Relaxed point defects in Cd4Te3Se (P-43m)

Each is one defect in a periodic cell, named by the atoms that it adds and removes. Nearby atoms may have rearranged, and its site needn't be the most stable one. Unless it was free, the lattice is the bulk crystal's, which may come from another functional.

Sb in place of one Se atom (Cd48SbSe11Te36, charge -1), relaxed in r2SCAN+rVV10:
96
Lattice="6.4136 12.8272 6.4136 6.4136 6.4136 -12.8272 -6.4136 12.8272 -6.4136" pbc="T T T"
Cd 1.546 17.692 -14.397
Cd 4.862 27.23 -14.376
Se 0.009 12.838 -12.828
Te 3.208 16.034 -12.83
Se -0.001 19.244 -12.84
Te 3.211 22.461 -12.829
Cd 4.867 11.256 -11.287
Cd 1.548 14.375 -11.283
Cd -1.548 17.697 -11.291
Cd 4.873 17.687 -11.286
Cd 1.546 20.788 -11.297
Cd 4.87 24.121 -11.286
Te 6.424 9.658 -9.585
Te 3.206 12.824 -9.626
Te -0.007 16.031 -9.628
Te 6.423 16.034 -9.62
Te 3.211 19.243 -9.633
Te 6.411 22.457 -9.631
Te 3.2 25.654 -9.618
Te 6.403 28.824 -9.589
Cd 4.861 7.96 -7.985
Cd 1.536 11.284 -7.965
Cd -1.578 14.373 -7.968
Cd 4.862 14.373 -7.97
Cd 1.548 17.685 -7.98
Cd 7.988 17.695 -7.959
Cd 4.876 20.787 -7.968
Cd 1.545 24.11 -7.956
Cd 7.948 24.134 -7.969
Cd 7.949 11.309 -7.941
Cd 4.863 27.19 -7.941
Se 0.013 19.241 -6.451
Se -0.002 6.431 -6.412
Te 3.2 9.621 -6.419
Se -0.016 12.829 -6.421
Se 6.381 12.832 -6.398
Te 3.206 16.036 -6.416
Te 9.588 16.004 -6.393
Te -3.173 16.071 -6.405
Se 6.424 19.244 -6.42
Te 3.218 22.446 -6.424
Te 9.59 22.486 -6.438
Cd 1.544 7.963 -4.869
Cd -1.58 11.28 -4.878
Cd 4.852 11.274 -4.866
Cd -4.853 14.399 -4.852
Cd 1.531 14.373 -4.878
Cd 7.937 14.361 -4.865
Cd -1.53 17.722 -4.879
Cd 4.876 17.699 -4.873
Cd 1.549 20.77 -4.899
Cd 7.993 20.79 -4.877
Cd 4.896 24.106 -4.887
Cd 11.267 17.68 -4.839
Te 0.011 22.411 -3.253
Te 3.242 25.64 -3.253
Te 3.203 6.412 -3.213
Te -0.009 9.624 -3.216
Te 6.415 9.621 -3.211
Te -3.184 12.841 -3.183
Te 3.194 12.831 -3.209
Te -0.001 16.045 -3.209
Te 6.406 16.035 -3.197
Te 3.212 19.241 -3.219
Te 9.582 19.229 -3.172
Te 6.426 22.443 -3.22
Cd -1.548 7.956 -1.553
Cd 4.86 7.959 -1.557
Cd 1.536 11.274 -1.551
Cd 1.543 17.706 -1.552
Cd 4.885 20.784 -1.559
Cd 1.553 24.099 -1.581
Cd 1.544 4.845 -1.548
Cd -1.54 14.373 -1.542
Cd 4.861 14.374 -1.546
Cd 7.941 17.699 -1.521
Se -0.004 6.406 -0.006
Te 3.203 9.618 -0.004
Se -0.005 12.821 -0.007
Se 6.409 12.83 0.002
Te 3.201 16.045 -0.009
Te 9.613 16.033 0.004
Se -0.002 19.256 -0.007
Te 3.232 22.421 -0.03
Cd 1.544 7.949 1.541
Cd 1.531 14.374 1.523
Cd 4.861 17.725 1.526
Cd 1.549 20.816 1.533
Cd 4.863 11.282 1.56
Cd 7.959 14.375 1.563
Te 3.21 6.419 3.211
Te 3.175 12.843 3.17
Te 6.4 16.076 3.163
Te 3.199 19.254 3.195
Cd 4.851 14.402 4.834
Sb 6.407 12.831 6.409

Sb in place of one Se atom (Cd48SbSe11Te36, atomic moments summing to 0.6 μB), relaxed in r2SCAN+rVV10:
96
Lattice="6.4136 12.8272 6.4136 6.4136 6.4136 -12.8272 -6.4136 12.8272 -6.4136" pbc="T T T"
Te 3.206 12.828 -16.026
Cd 1.544 17.717 -14.409
Te 3.205 16.057 -12.85
Sb 6.412 6.462 -12.814
Te 3.135 9.699 -12.813
Se -0.023 12.866 -12.8
Se 0.004 19.251 -12.839
Te 3.213 22.458 -12.83
Se 6.414 25.661 -12.821
Cd 4.884 11.287 -11.277
Cd 1.569 14.396 -11.289
Cd -1.537 17.71 -11.285
Cd 4.869 17.703 -11.295
Cd 1.55 20.796 -11.293
Cd 7.949 20.794 -11.286
Cd 4.862 24.113 -11.281
Cd 7.947 27.197 -11.258
Te 0.003 9.623 -9.612
Te 6.44 9.644 -9.616
Te -3.215 12.819 -9.587
Te 3.212 12.84 -9.622
Te 0.01 16.045 -9.626
Te 6.41 16.041 -9.632
Te 3.212 19.252 -9.629
Te 9.594 19.269 -9.632
Te 0.007 22.455 -9.623
Te 6.407 22.461 -9.621
Te 3.201 25.652 -9.612
Te 6.396 28.845 -9.602
Cd 4.886 7.961 -7.996
Cd 1.552 11.293 -7.959
Cd 7.96 11.298 -7.951
Cd -1.534 14.381 -7.961
Cd 4.868 14.388 -7.963
Cd 1.556 17.704 -7.967
Cd 7.956 17.714 -7.978
Cd 4.868 20.793 -7.962
Cd 7.906 24.159 -7.96
Cd 11.196 20.854 -7.934
Cd 1.536 24.117 -7.95
Cd 4.843 27.202 -7.942
Te 3.198 3.204 -6.384
Se 0.035 6.406 -6.405
Te -3.132 9.554 -6.366
Te 3.216 9.614 -6.436
Se 0.01 12.838 -6.407
Se 6.379 12.815 -6.416
Te 3.209 16.044 -6.412
Te 9.54 15.963 -6.442
Te -3.122 16.122 -6.421
Se 6.411 19.248 -6.412
Se 0.041 19.279 -6.429
Te 3.218 22.466 -6.414
Cd 1.564 7.973 -4.866
Cd 4.854 11.269 -4.865
Cd 7.913 14.326 -4.852
Cd -4.765 14.449 -4.89
Cd 1.558 14.383 -4.857
Cd 11.214 17.57 -4.907
Cd 4.871 17.696 -4.866
Cd -1.481 17.75 -4.856
Cd 1.576 20.794 -4.868
Cd 7.964 20.782 -4.865
Cd 4.873 24.114 -4.858
Cd -1.531 11.303 -4.84
Te -0.021 3.235 -3.203
Te 3.22 6.428 -3.204
Te 0.021 9.625 -3.196
Te 3.213 12.828 -3.198
Te -3.175 12.854 -3.188
Te 0.014 16.044 -3.197
Te 6.41 16.035 -3.198
Te -3.199 19.244 -3.206
Te 3.212 19.236 -3.198
Te 9.632 19.221 -3.225
Te 0.018 22.437 -3.207
Cd 1.543 4.879 -1.551
Cd 4.908 20.745 -1.55
Cd -1.535 20.787 -1.554
Cd -1.545 7.968 -1.549
Cd 4.873 7.976 -1.541
Cd 1.56 11.282 -1.526
Cd -1.526 14.376 -1.534
Cd 4.869 14.371 -1.531
Cd 1.55 17.694 -1.531
Cd 7.97 17.681 -1.538
Cd 1.623 23.99 -1.5
Se 0.007 6.43 0.002
Te 3.234 9.638 0.022
Se 0.009 12.832 0.002
Se 6.418 12.835 0.02
Te 3.212 16.04 0.007
Cd 1.563 7.97 1.547
Cd 4.872 17.708 1.544
Cd 4.876 11.302 1.591
Cd 7.943 14.375 1.591

Bi in place of one Se atom (BiCd24Se5Te18, charge +1, atomic moments summing to 1.3 μB), relaxed in r2SCAN+rVV10:
48
Lattice="6.4136 -6.4136 6.4136 6.4136 -6.4136 -6.4136 6.4136 12.8272 0" pbc="T T T"
Cd 8.228 -4.675 -4.685
Cd 11.013 4.692 -4.689
Te 9.684 -6.478 -3.18
Te 6.399 -3.19 -3.219
Te 9.622 0.001 -3.217
Te 12.844 3.196 -3.226
Te 9.555 6.477 -3.172
Cd 4.941 -4.924 -1.561
Cd 1.777 -1.674 -1.581
Cd 14.327 -1.545 -1.577
Cd 4.92 1.541 -1.577
Cd 17.464 1.687 -1.587
Cd 14.307 4.918 -1.56
Cd 11.291 -4.853 -1.528
Cd 7.978 -1.539 -1.543
Cd 11.269 1.542 -1.546
Cd 7.95 4.851 -1.523
Te 15.988 -3.249 -0.073
Te 3.263 3.248 -0.074
Se 6.419 -6.415 0.037
Se 12.846 -6.412 -0.024
Te 3.327 -3.3 0.029
Te 9.606 -3.218 -0.001
Se 6.438 0.008 -0.012
Se 12.81 -0.009 -0.018
Te 9.641 3.218 0
Te 15.923 3.296 0.035
Se 6.403 6.414 -0.018
Cd 11.304 -7.948 1.492
Cd 14.36 -4.885 1.549
Cd 4.931 -1.551 1.52
Cd 11.275 -1.553 1.531
Cd 14.312 1.549 1.522
Cd 7.974 1.555 1.533
Cd 7.946 7.955 1.494
Cd 7.968 -4.871 1.569
Cd 4.884 4.889 1.551
Cd 11.283 4.87 1.569
Te 9.68 -6.408 3.175
Te 6.409 -3.233 3.233
Te 12.845 -3.191 3.184
Te 9.625 0 3.183
Te 6.398 3.191 3.183
Te 12.841 3.232 3.231
Te 9.571 6.408 3.178
Cd 7.954 -1.525 4.834
Cd 11.297 1.527 4.835
Bi 6.419 -6.418 6.385

Bi in place of one Se atom (BiCd24Se5Te18, charge +3), loosely relaxed in r2SCAN+rVV10:
48
Lattice="6.4136 -6.4136 6.4136 6.4136 -6.4136 -6.4136 6.4136 12.8272 0" pbc="T T T"
Bi 12.297 6.911 -5.02
Cd 8.85 -4.132 -4.368
Cd 10.655 3.962 -4.358
Te 6.271 -3.35 -3.533
Te 9.711 6.51 -3.501
Te 9.643 -0.019 -3.317
Te 9.707 -6.447 -3.238
Te 12.909 3.081 -3.153
Cd 7.774 -7.73 -1.673
Cd 14.341 -1.485 -1.664
Cd 11.368 -4.884 -1.576
Cd 11.302 1.427 -1.534
Cd 5 1.527 -1.548
Cd 7.885 4.714 -1.484
Cd 11.264 7.946 -1.477
Cd 8.2 -1.368 -1.395
Cd 17.636 1.574 -1.157
Te 15.905 -3.351 -0.207
Te 3.39 3.404 -0.214
Se 12.835 -6.463 -0.069
Te 9.579 -3.325 -0.055
Te 9.71 3.222 -0.061
Te 15.768 3.393 -0.122
Se 6.359 -6.358 0.038
Te 3.256 -3.165 0.013
Se 12.783 -0.127 -0.023
Se 6.47 -0.012 0.007
Se 6.589 6.485 -0.049
Cd 11.125 -7.878 1.33
Cd 14.209 1.612 1.34
Cd 14.312 -4.944 1.475
Cd 11.2 -1.629 1.499
Cd 8.018 1.609 1.51
Cd 5.031 4.959 1.462
Cd 7.861 -4.809 1.601
Cd 5.008 -1.593 1.562
Cd 11.233 4.929 1.568
Cd 8.12 7.922 1.577
Te 9.7 -6.299 3.148
Te 12.864 -3.209 3.121
Te 9.63 -0.007 3.123
Te 6.416 3.214 3.141
Te 12.728 3.142 3.152
Te 6.306 -3.312 3.346
Te 9.744 6.483 3.334
Cd 8.421 -8.405 4.294
Cd 7.911 -1.51 4.721
Cd 11.312 1.414 4.849

Bi in place of one Se atom (BiCd24Se5Te18, charge +2, atomic moments summing to 2 μB), relaxed in r2SCAN+rVV10:
48
Lattice="6.4136 -6.4136 6.4136 6.4136 -6.4136 -6.4136 6.4136 12.8272 0" pbc="T T T"
Bi 6.419 -6.415 -6.401
Cd 8.283 -4.571 -4.572
Cd 10.964 4.572 -4.569
Te 9.676 -6.48 -3.164
Te 6.376 -3.16 -3.178
Te 9.623 0.001 -3.232
Te 12.872 3.157 -3.178
Te 9.57 6.481 -3.164
Cd 1.864 -1.852 -1.852
Cd 17.386 1.846 -1.849
Cd 4.903 -4.884 -1.519
Cd 11.304 -4.843 -1.535
Cd 14.293 -1.552 -1.539
Cd 7.999 -1.518 -1.539
Cd 11.248 1.519 -1.539
Cd 4.954 1.555 -1.538
Cd 7.944 4.843 -1.538
Cd 14.341 4.887 -1.52
Te 15.99 -3.244 -0.064
Te 3.261 3.247 -0.063
Se 6.416 -6.413 0.014
Se 12.838 -6.393 -0.014
Te 9.624 -3.208 -0.024
Se 6.463 0.019 -0.006
Se 12.784 -0.019 -0.008
Te 9.623 3.209 -0.022
Se 6.411 6.392 -0.016
Te 3.256 -3.239 0.074
Te 15.989 3.236 0.069
Cd 11.318 -7.914 1.513
Cd 7.971 -4.863 1.5
Cd 4.945 -1.505 1.517
Cd 14.303 1.507 1.515
Cd 11.274 4.865 1.5
Cd 7.927 7.912 1.512
Cd 14.359 -4.879 1.56
Cd 11.259 -1.562 1.55
Cd 7.983 1.569 1.552
Cd 4.887 4.886 1.561
Te 9.676 -6.346 3.178
Te 6.487 -3.172 3.187
Te 12.841 -3.193 3.181
Te 9.621 0.002 3.19
Te 6.402 3.196 3.184
Te 12.76 3.173 3.183
Te 9.572 6.344 3.177
Cd 7.974 -1.485 4.881
Cd 11.275 1.487 4.88

Bi in place of one Se atom (BiCd48Se11Te36, charge -1), relaxed in r2SCAN+rVV10:
96
Lattice="6.4136 12.8272 6.4136 6.4136 6.4136 -12.8272 -6.4136 12.8272 -6.4136" pbc="T T T"
Cd 1.59 20.846 -17.643
Cd 1.547 17.692 -14.392
Se 0.017 12.837 -12.827
Te 3.211 16.032 -12.829
Se 0.003 19.244 -12.836
Te 3.214 22.459 -12.828
Cd 4.867 11.258 -11.286
Cd 1.552 14.374 -11.281
Cd -1.545 17.695 -11.292
Cd 4.877 17.683 -11.284
Cd 1.55 20.788 -11.294
Cd 4.87 24.121 -11.283
Te 6.418 9.667 -9.57
Te 3.205 12.821 -9.622
Te -0.003 16.03 -9.629
Te 6.422 16.026 -9.619
Te 3.216 19.241 -9.633
Te 0.003 22.447 -9.624
Te 6.414 22.455 -9.631
Te 3.201 25.652 -9.612
Te 6.41 28.813 -9.577
Cd 4.862 7.958 -7.978
Cd 1.537 11.282 -7.962
Cd -1.571 14.372 -7.965
Cd 4.863 14.37 -7.967
Cd 1.554 17.682 -7.983
Cd 7.986 17.69 -7.959
Cd 4.88 20.785 -7.968
Cd 1.547 24.106 -7.954
Cd 7.949 24.134 -7.971
Cd 7.952 11.314 -7.933
Cd 4.865 27.183 -7.934
Se 0.019 19.236 -6.459
Se 0.006 6.429 -6.407
Te 3.2 9.621 -6.416
Se -0.011 12.83 -6.416
Se 6.377 12.829 -6.393
Te 3.208 16.034 -6.415
Te 9.58 15.991 -6.397
Te -3.161 16.078 -6.406
Se 6.426 19.241 -6.42
Te 3.222 22.444 -6.424
Te 9.585 22.49 -6.434
Cd 1.549 7.961 -4.864
Cd -1.57 11.281 -4.873
Cd 4.85 11.272 -4.861
Cd 1.535 14.374 -4.873
Cd 7.935 14.354 -4.862
Cd -1.521 17.726 -4.878
Cd 4.88 17.694 -4.873
Cd 1.557 20.758 -4.908
Cd 7.992 20.786 -4.878
Cd 4.907 24.103 -4.894
Cd 11.237 17.648 -4.806
Te 0.012 22.392 -3.266
Te 3.259 25.644 -3.263
Te 3.207 6.407 -3.211
Te -0.005 9.62 -3.211
Te -3.174 12.835 -3.174
Te 3.194 12.829 -3.204
Te 0.002 16.045 -3.207
Te 6.408 16.032 -3.195
Te -3.201 19.244 -3.202
Te 3.217 19.237 -3.219
Te 9.574 19.232 -3.16
Te 6.429 22.442 -3.22
Cd -1.546 7.954 -1.551
Cd 4.863 7.956 -1.557
Cd 1.547 17.706 -1.551
Cd 4.898 20.774 -1.559
Cd 1.602 24.053 -1.619
Cd 1.546 4.844 -1.545
Cd 1.54 11.27 -1.546
Cd -1.533 14.372 -1.538
Cd 4.862 14.371 -1.543
Cd 7.939 17.693 -1.515
Cd -1.547 20.813 -1.548
Se -0.001 6.405 -0.004
Te 3.207 9.614 -0.004
Se -0.004 12.815 -0.007
Se 6.412 12.826 0.002
Te 3.203 16.044 -0.007
Te 9.617 16.03 0.005
Se 0.001 19.254 -0.005
Te 3.252 22.406 -0.019
Cd 1.548 7.946 1.541
Cd 1.526 14.373 1.517
Cd 4.862 17.727 1.523
Cd 1.55 20.813 1.535
Cd 4.87 11.275 1.559
Cd 7.96 14.369 1.562
Te 3.164 12.829 3.155
Te 6.408 16.083 3.154
Te 3.202 19.253 3.196
Cd 4.816 14.428 4.793
Bi 6.415 12.824 6.4

Bi in place of one Se atom (BiCd48Se11Te36, atomic moments summing to 0.7 μB), relaxed in r2SCAN+rVV10:
96
Lattice="6.4136 12.8272 6.4136 6.4136 6.4136 -12.8272 -6.4136 12.8272 -6.4136" pbc="T T T"
Te 3.199 12.829 -16.028
Cd 1.535 17.717 -14.407
Te 3.196 16.053 -12.857
Bi 6.405 6.464 -12.815
Te 3.101 9.718 -12.799
Se -0.034 12.871 -12.805
Se -0.007 19.248 -12.841
Te 3.203 22.456 -12.836
Se 6.405 25.657 -12.824
Cd 4.876 11.287 -11.279
Cd 1.562 14.392 -11.293
Cd -1.543 17.706 -11.285
Cd 4.857 17.699 -11.299
Cd 1.542 20.792 -11.298
Cd 7.933 20.788 -11.295
Cd 4.854 24.109 -11.284
Cd 7.932 27.193 -11.261
Te -0.005 9.623 -9.613
Te 6.43 9.644 -9.617
Te -3.223 12.822 -9.588
Te 3.202 12.836 -9.626
Te 0.006 16.04 -9.632
Te 6.398 16.033 -9.643
Te 3.204 19.249 -9.634
Te 9.58 19.262 -9.642
Te 6.401 22.458 -9.624
Te 3.197 25.652 -9.615
Te 6.391 28.846 -9.604
Cd 4.879 7.961 -7.993
Cd 1.545 11.291 -7.961
Cd -1.533 14.377 -7.964
Cd 4.857 14.384 -7.967
Cd 1.553 17.698 -7.971
Cd 7.933 17.714 -7.991
Cd 4.859 20.793 -7.969
Cd 11.13 20.904 -7.958
Cd 1.533 24.113 -7.951
Cd 7.891 24.169 -7.968
Cd 7.949 11.3 -7.949
Cd 4.835 27.206 -7.944
Te 9.5 15.937 -6.468
Te 3.19 3.202 -6.383
Se 0.03 6.397 -6.401
Te 3.205 9.61 -6.438
Se 0.005 12.837 -6.408
Se 6.361 12.808 -6.416
Te 3.203 16.041 -6.412
Te -3.105 16.14 -6.44
Se 6.398 19.243 -6.418
Se 0.041 19.279 -6.437
Te 3.216 22.467 -6.415
Te -3.112 9.527 -6.347
Cd 1.556 7.97 -4.869
Cd 4.842 11.262 -4.861
Cd 1.551 14.382 -4.857
Cd -4.717 14.501 -4.866
Cd 11.136 17.509 -4.885
Cd 4.863 17.692 -4.865
Cd -1.476 17.759 -4.858
Cd 1.573 20.791 -4.875
Cd 7.943 20.778 -4.871
Cd 4.87 24.118 -4.861
Cd -1.529 11.305 -4.84
Cd 7.891 14.313 -4.846
Te -0.025 3.232 -3.206
Te 3.21 6.423 -3.209
Te 0.017 9.622 -3.197
Te 6.417 9.624 -3.211
Te -3.178 12.848 -3.185
Te 3.204 12.827 -3.197
Te 0.006 16.044 -3.198
Te 6.404 16.034 -3.196
Te 3.206 19.235 -3.199
Te 9.62 19.226 -3.226
Te 0.008 22.432 -3.215
Cd 1.534 4.878 -1.554
Cd -1.55 7.967 -1.551
Cd 4.914 20.735 -1.555
Cd -1.539 20.782 -1.558
Cd 4.866 7.97 -1.548
Cd 1.554 11.278 -1.527
Cd -1.533 14.375 -1.535
Cd 4.859 14.371 -1.531
Cd 1.544 17.694 -1.534
Cd 7.963 17.679 -1.535
Cd 1.677 23.924 -1.528
Se -0.003 6.423 -0.003
Te 3.224 9.627 0.019
Se -0.002 12.825 -0.004
Se 6.409 12.831 0.014
Te 3.203 16.038 0.009
Cd 1.553 7.959 1.543
Cd 4.863 17.706 1.545
Cd 4.866 11.298 1.579
Cd 7.932 14.371 1.584
Te 3.208 6.412 3.204

Ge in place of one Te atom (Cd24GeSe6Te17, charge +2), relaxed in r2SCAN+rVV10:
48
Lattice="6.4136 -6.4136 6.4136 6.4136 -6.4136 -6.4136 6.4136 12.8272 0" pbc="T T T"
Cd 7.639 -4.96 -5.142
Cd 11.484 4.868 -4.894
Cd 11.224 -1.571 -4.776
Ge 5.399 -3.773 -4.385
Te 10.236 7.014 -3.489
Te 9.438 -6.228 -3.294
Te 9.519 0.047 -3.252
Te 12.833 -3.184 -3.176
Te 12.931 3.235 -3.114
Cd 11.245 -4.863 -1.619
Cd 11.304 1.505 -1.635
Cd 8.179 -7.954 -1.534
Cd 14.418 -1.583 -1.517
Cd 4.824 1.715 -1.493
Cd 8.178 -1.149 -1.177
Cd 7.648 4.68 -1.209
Cd 11.19 7.482 -0.935
Te 9.906 -9.823 -0.116
Se 12.776 -0.074 -0.059
Te 9.682 3.213 -0.067
Se 12.733 -6.377 0.018
Te 3.324 -3.232 0.032
Te 9.596 -3.202 -0.031
Te 16.083 -3.152 0.084
Se 6.309 0.124 0.07
Te 3.109 3.236 0.104
Se 6.326 6.473 0.11
Se 6.648 -6.636 0.234
Cd 14.354 1.537 1.284
Cd 14.309 -4.805 1.473
Cd 7.901 -4.697 1.6
Cd 11.202 -1.494 1.574
Cd 4.783 -1.43 1.65
Cd 7.973 1.635 1.562
Cd 7.977 8.009 1.569
Cd 11.337 4.688 1.668
Cd 11.311 -7.668 1.866
Te 9.579 6.299 3.1
Te 6.346 -3.106 3.244
Te 12.817 -3.131 3.182
Te 9.541 0.022 3.23
Te 12.89 2.944 3.163
Te 9.529 -6.218 3.299
Cd 14.568 4.587 4.626
Cd 11.423 7.681 4.637
Cd 7.927 -1.518 4.945
Cd 11.195 1.525 4.907
Se 12.938 6.066 6.077

Ge in place of one Te atom (Cd24GeSe6Te17, charge +4), relaxed in r2SCAN+rVV10:
48
Lattice="6.4136 -6.4136 6.4136 6.4136 -6.4136 -6.4136 6.4136 12.8272 0" pbc="T T T"
Se 12.462 6.774 -6.002
Cd 8.366 -5.158 -5.127
Cd 11.277 4.629 -4.713
Ge 4.964 -4.447 -4.401
Te 9.596 0.02 -3.253
Te 9.654 6.463 -3.216
Te 9.712 -6.414 -3.103
Te 12.941 3.106 -3.147
Cd 2.106 -2.013 -2.049
Cd 11.409 -4.71 -1.617
Cd 11.275 1.504 -1.566
Cd 14.308 4.929 -1.629
Cd 14.445 -1.496 -1.513
Cd 5.019 1.716 -1.493
Cd 7.852 4.803 -1.395
Cd 8.265 -1.168 -1.182
Cd 11.015 7.518 -0.991
Se 12.962 -6.282 -0.109
Te 9.632 -3.244 -0.027
Te 16.072 -3.184 -0.011
Se 12.798 -0.05 -0.039
Te 3.24 3.284 0.012
Te 9.721 3.265 -0.05
Te 3.324 -3.152 0.115
Se 6.435 0.138 0.086
Te 16.045 3.167 0.111
Se 6.426 6.424 0.069
Se 6.566 -6.507 0.152
Cd 11.03 -7.421 1.097
Cd 11.25 -1.546 1.538
Cd 8.017 7.916 1.534
Cd 7.999 -4.798 1.607
Cd 14.408 -4.776 1.559
Cd 5.023 -1.468 1.625
Cd 14.107 1.503 1.559
Cd 8.071 1.674 1.572
Cd 11.315 4.821 1.622
Cd 4.904 4.868 1.624
Te 6.505 -3.152 3.245
Te 12.879 -3.115 3.166
Te 9.68 0.058 3.173
Te 6.535 3.308 3.196
Te 9.672 6.411 3.202
Te 9.769 -6.283 3.251
Te 12.775 3.161 3.305
Cd 4.838 -4.757 4.709
Cd 8.062 -1.476 4.823
Cd 11.262 1.464 4.973

Ge in place of one Te atom (Cd24GeSe6Te17, charge +1, atomic moments summing to 0.5 μB), relaxed in r2SCAN+rVV10:
48
Lattice="6.4136 -6.4136 6.4136 6.4136 -6.4136 -6.4136 6.4136 12.8272 0" pbc="T T T"
Cd 7.632 -5.021 -4.82
Cd 11.439 4.71 -4.797
Ge 5.647 -3.384 -3.984
Te 9.581 0.092 -3.276
Te 9.505 -6.415 -3.194
Te 9.593 6.15 -3.226
Te 13.089 3.169 -3.081
Cd 11.32 7.826 -1.808
Cd 11.185 -4.745 -1.693
Cd 8.074 11.11 -1.679
Cd 11.341 1.554 -1.588
Cd 14.447 -1.56 -1.542
Cd 4.65 1.675 -1.468
Cd 7.897 4.768 -1.461
Cd 8.22 -8.04 -1.283
Cd 8.138 -1.092 -1.257
Se 6.437 -6.435 -0.087
Se 12.844 -6.172 -0.148
Te 3.365 -3.306 -0.125
Te 9.481 -3.191 -0.068
Se 6.466 12.56 -0.112
Te 16.134 -3.215 -0.022
Se 12.799 -0.088 -0.046
Te 9.637 3.132 0.006
Se 6.401 6.425 -0.005
Se 6.252 0.111 0.053
Te 2.995 3.204 0.213
Te 10.002 -9.839 0.392
Cd 7.762 -4.771 1.523
Cd 14.347 -4.707 1.505
Cd 11.222 -1.586 1.517
Cd 14.385 1.327 1.538
Cd 11.319 4.835 1.493
Cd 4.835 4.896 1.521
Cd 8.045 7.936 1.477
Cd 4.776 -1.555 1.568
Cd 7.934 1.562 1.602
Cd 11.623 -7.362 1.81
Te 12.868 3.111 3.094
Te 9.481 -6.26 3.185
Te 12.719 -3.222 3.243
Te 9.577 -0.052 3.202
Te 6.416 3.295 3.179
Te 9.669 6.375 3.162
Te 6.31 -3.159 3.28
Cd 11.293 1.51 4.791
Cd 7.932 -1.546 4.923
Cd 11.339 7.802 4.888

Ge in place of one Te atom (Cd24GeSe6Te17, charge +3, atomic moments summing to 0.5 μB), relaxed in r2SCAN+rVV10:
48
Lattice="6.4136 -6.4136 6.4136 6.4136 -6.4136 -6.4136 6.4136 12.8272 0" pbc="T T T"
Cd 7.871 -5.006 -5.222
Cd 11.484 4.785 -4.877
Cd 11.23 -1.544 -4.756
Ge 5.309 -3.889 -4.537
Te 10.216 6.962 -3.513
Te 9.48 -6.245 -3.258
Te 12.847 -3.156 -3.191
Te 9.491 0.009 -3.224
Te 12.917 3.166 -3.112
Cd 8.123 11.013 -1.729
Cd 8.001 -7.875 -1.595
Cd 11.255 -4.792 -1.627
Cd 11.255 1.485 -1.611
Cd 14.399 -1.578 -1.491
Cd 4.849 1.662 -1.528
Cd 7.606 4.666 -1.184
Cd 8.171 -1.172 -1.13
Cd 11.181 7.536 -0.959
Te 9.793 -9.76 -0.109
Se 12.829 -6.316 -0.08
Te 9.677 3.242 -0.072
Te 9.589 -3.225 0.002
Se 12.766 -0.062 -0.046
Te 3.157 3.274 0.041
Te 3.306 -3.222 0.062
Te 16.063 -3.16 0.09
Se 6.307 0.124 0.095
Se 6.319 6.485 0.119
Se 6.603 -6.6 0.251
Cd 11.196 -7.613 1.444
Cd 14.278 1.535 1.361
Cd 14.324 -4.792 1.533
Cd 7.974 1.659 1.547
Cd 11.199 -1.498 1.568
Cd 8.003 7.961 1.576
Cd 7.967 -4.766 1.661
Cd 4.818 -1.456 1.659
Cd 11.305 4.706 1.678
Te 6.38 -3.14 3.243
Te 12.8 -3.125 3.188
Te 9.564 0.054 3.193
Te 12.856 2.991 3.214
Te 9.591 6.311 3.163
Te 9.629 -6.367 3.274
Cd 11.41 7.74 4.668
Cd 7.97 -1.507 4.856
Cd 11.177 1.522 4.925
Se 12.916 6.125 6.142
